Relaxed point defects in Hg3BeCu2Al2Te8 (P-4)

Each is one defect in a periodic cell, named by the atoms that it adds and removes. Nearby atoms may have rearranged, and its site needn't be the most stable one. Unless it was free, the lattice is the bulk crystal's, which may come from another functional.

One interstitial H atom (Al8Be4Cu8HHg12Te32, charge +1), loosely relaxed in r2SCAN+rVV10:
65
Lattice="12.2895 0 0 0 12.2895 0 0 0 12.2986" pbc="T T T"
Be 3.047 3.088 0.001
Be 9.166 3.078 0.013
Be 9.19 9.244 0.01
Te 10.598 4.479 1.433
Te 1.612 7.878 1.413
Te 1.636 1.697 1.466
Te 7.75 1.695 1.485
Te 4.484 4.468 1.457
Te 7.789 7.858 1.489
Te 4.482 10.624 1.48
Te 10.62 10.607 1.483
Cu 12.212 3.04 2.806
Al 3.124 6.26 2.806
Al 3.061 0.02 2.931
Al 9.212 0.021 2.923
Cu 6.121 3.096 2.897
Al 9.227 6.166 2.927
Cu 6.121 9.221 2.888
Cu 12.262 9.201 2.881
Te 1.365 4.714 4.143
Te 10.85 1.505 4.344
Te 7.693 4.543 4.32
Te 1.541 10.673 4.309
Te 7.694 10.677 4.326
Te 4.708 1.512 4.362
Te 4.713 7.641 4.35
Te 10.899 7.601 4.36
H 2.624 3.73 4.73
Hg 9.288 2.991 6.114
Hg 6.256 6.031 6.118
Hg 9.31 9.119 6.106
Hg 3.187 9.187 6.103
Hg 0.014 12.104 6.072
Hg 6.288 12.162 6.148
Hg 0.084 6.066 6.283
Hg 3.454 2.594 6.572
Te 1.386 1.442 7.947
Te 7.656 1.548 7.916
Te 10.665 4.68 7.942
Te 1.561 7.717 7.925
Te 7.643 7.679 7.896
Te 10.663 10.835 7.916
Te 4.553 10.867 7.914
Te 4.573 4.732 7.951
Al 6.1 9.253 9.318
Al 12.235 9.254 9.323
Cu 3.035 0.055 9.36
Cu 9.181 0.06 9.364
Al 6.116 3.109 9.358
Al 12.223 3.106 9.369
Cu 3.046 6.213 9.39
Cu 9.169 6.213 9.359
Te 1.7 10.635 10.75
Te 4.42 1.684 10.806
Te 10.557 1.67 10.836
Te 1.708 4.479 10.752
Te 7.856 4.488 10.768
Te 4.441 7.841 10.824
Te 10.554 7.841 10.8
Te 7.847 10.63 10.752
Hg 12.281 6.13 12.182
Hg 6.184 6.151 12.239
Hg 0.003 12.255 12.241
Hg 6.154 12.268 12.223
Be 3.052 9.266 12.29

One interstitial H atom (Al8Be4Cu8HHg12Te32, charge -1), loosely relaxed in r2SCAN+rVV10:
65
Lattice="12.2895 0 0 0 12.2895 0 0 0 12.2986" pbc="T T T"
Be 9.153 3.104 0.038
Be 3.022 9.222 0.03
Be 9.182 9.24 0.027
Be 3.621 2.365 0.761
Te 4.493 10.592 1.432
Te 7.715 1.696 1.463
Te 1.396 1.754 1.5
Te 10.583 4.535 1.454
Te 1.602 7.817 1.468
Te 7.742 7.858 1.47
Te 10.6 10.626 1.496
H 4.32 1.409 1.567
Te 4.549 4.473 1.606
Al 3.333 0.381 2.621
Al 9.162 0.042 2.925
Al 9.246 6.245 2.934
Cu 6.089 9.203 2.907
Cu 0.073 9.318 2.904
Cu 6.252 3.144 3.027
Cu 12.127 3.153 2.964
Al 3.04 6.154 2.955
Te 1.696 10.87 4.158
Te 10.89 7.742 4.339
Te 7.632 10.705 4.338
Te 10.778 1.496 4.391
Te 1.501 4.541 4.364
Te 7.787 4.63 4.396
Te 4.66 7.649 4.381
Te 4.769 1.609 4.477
Hg 3.019 9.261 6.018
Hg 0.15 12.101 6.022
Hg 6.175 6.027 6.13
Hg 0.049 6.081 6.129
Hg 9.276 9.175 6.121
Hg 3.096 2.986 6.213
Hg 9.282 2.991 6.208
Hg 6.176 12.148 6.184
Te 1.408 1.523 7.908
Te 7.594 1.534 7.946
Te 4.522 4.735 7.948
Te 10.647 4.758 7.916
Te 1.487 7.739 7.866
Te 7.615 7.695 7.887
Te 4.487 10.824 7.945
Te 10.704 10.891 7.877
Cu 9.201 0.083 9.345
Al 12.237 3.203 9.324
Cu 2.943 6.224 9.342
Al 6.07 9.24 9.33
Al 12.204 9.26 9.306
Cu 2.967 0.061 9.354
Al 6.053 3.119 9.365
Cu 9.143 6.244 9.368
Te 1.724 4.457 10.718
Te 7.894 10.592 10.704
Te 4.372 1.672 10.816
Te 10.539 1.745 10.794
Te 7.818 4.502 10.766
Te 4.381 7.823 10.81
Te 10.553 7.847 10.821
Te 1.662 10.618 10.766
Hg 0.047 6.087 12.112
Hg 6.159 12.216 12.091
Hg 6.102 6.125 12.23
Hg 12.216 12.263 12.171

One interstitial H atom (Al8Be4Cu8HHg12Te32, atomic moments summing to 0.6 μB), loosely relaxed in r2SCAN+rVV10:
65
Lattice="12.2895 0 0 0 12.2895 0 0 0 12.2986" pbc="T T T"
Be 3.052 3.084 0.003
Be 9.176 3.077 0.002
Be 9.191 9.234 0.001
Te 10.587 4.476 1.423
Te 1.628 7.905 1.409
Te 1.65 1.681 1.468
Te 7.781 1.697 1.483
Te 4.48 4.469 1.462
Te 7.778 7.846 1.471
Te 4.485 10.596 1.47
Te 10.618 10.611 1.467
Cu 12.181 2.994 2.783
Al 3.092 6.247 2.821
Al 3.099 0.007 2.931
Al 9.218 0.012 2.931
Cu 6.122 3.075 2.879
Al 9.222 6.172 2.925
Cu 6.117 9.193 2.895
Cu 12.257 9.211 2.876
Te 1.26 4.791 4.007
Te 4.721 1.485 4.33
Te 7.68 4.547 4.31
Te 1.53 10.688 4.31
Te 7.669 10.688 4.314
Te 10.86 1.483 4.362
Te 4.712 7.61 4.361
Te 10.838 7.659 4.359
H 2.423 3.877 5.097
Hg 9.288 3.007 6.108
Hg 3.169 9.177 6.091
Hg 9.274 9.158 6.116
Hg 0.108 12.169 6.138
Hg 6.248 12.204 6.127
Hg 6.23 5.981 6.154
Hg 0.098 6.071 6.189
Hg 3.208 2.874 6.343
Te 7.673 1.531 7.914
Te 10.715 4.676 7.918
Te 1.558 7.682 7.912
Te 7.659 7.656 7.895
Te 4.572 10.84 7.909
Te 10.694 10.836 7.909
Te 1.482 1.421 8.023
Te 4.611 4.705 8.013
Al 12.243 3.068 9.35
Cu 9.209 6.194 9.347
Al 6.115 9.229 9.312
Al 12.245 9.231 9.309
Cu 3.106 0.009 9.411
Cu 9.198 0.045 9.36
Al 6.139 3.091 9.37
Cu 3.059 6.204 9.391
Te 1.702 10.613 10.743
Te 7.849 10.622 10.748
Te 4.453 1.671 10.84
Te 10.561 1.67 10.832
Te 1.708 4.469 10.751
Te 7.883 4.481 10.763
Te 4.442 7.839 10.819
Te 10.571 7.828 10.805
Hg 0.022 6.127 12.211
Hg 6.176 6.122 12.222
Hg 0.022 12.259 12.229
Be 3.059 9.263 12.276
Hg 6.179 12.252 12.261
